Relaxed structures: CrZn12

In CrZn12, every Cr atom was replaced by Mn, Fe, Mo or W. Each began in the structure of CrZn12, and the atoms and the lattice relaxed within its symmetry.

CrZn12 (Im-3), spin-polarized, not the ground state, relaxed in r2SCAN:
{"group": "Im-3", "cell": {"a": 7.302}, "sites": [["Cr", "2a", 0, 0, 0], ["Zn", "24g", 0, 0.3093, 0.1899]]}

CrZn12 (Im-3), spin-polarized, not the ground state, relaxed in r2SCAN+rVV10:
{"group": "Im-3", "cell": {"a": 7.262}, "sites": [["Cr", "2a", 0, 0, 0], ["Zn", "24g", 0, 0.3097, 0.1893]]}

MnZn12 (Im-3), spin-polarized, relaxed in r2SCAN+rVV10:
{"group": "Im-3", "cell": {"a": 7.243}, "sites": [["Mn", "2a", 0, 0, 0], ["Zn", "24g", 0, 0.3097, 0.1882]]}

FeZn12 (Im-3), spin-polarized, relaxed in PBEsol:
{"group": "Im-3", "cell": {"a": 7.162}, "sites": [["Fe", "2a", 0, 0, 0], ["Zn", "24g", 0, 0.3056, 0.1856]]}

FeZn12 (Im-3), spin-polarized, relaxed in r2SCAN+rVV10:
{"group": "Im-3", "cell": {"a": 7.188}, "sites": [["Fe", "2a", 0, 0, 0], ["Zn", "24g", 0, 0.3079, 0.1861]]}

MoZn12 (Im-3), relaxed in PBEsol:
{"group": "Im-3", "cell": {"a": 7.288}, "sites": [["Mo", "2a", 0, 0, 0], ["Zn", "24g", 0, 0.3152, 0.1845]]}

MoZn12 (Im-3), relaxed in r2SCAN+rVV10:
{"group": "Im-3", "cell": {"a": 7.293}, "sites": [["Mo", "2a", 0, 0, 0], ["Zn", "24g", 0, 0.3144, 0.1858]]}

WZn12 (Im-3), relaxed in PBEsol:
{"group": "Im-3", "cell": {"a": 7.295}, "sites": [["W", "2a", 0, 0, 0], ["Zn", "24g", 0, 0.3157, 0.1842]]}

WZn12 (Im-3), relaxed in r2SCAN+rVV10:
{"group": "Im-3", "cell": {"a": 7.298}, "sites": [["W", "2a", 0, 0, 0], ["Zn", "24g", 0, 0.3148, 0.1855]]}
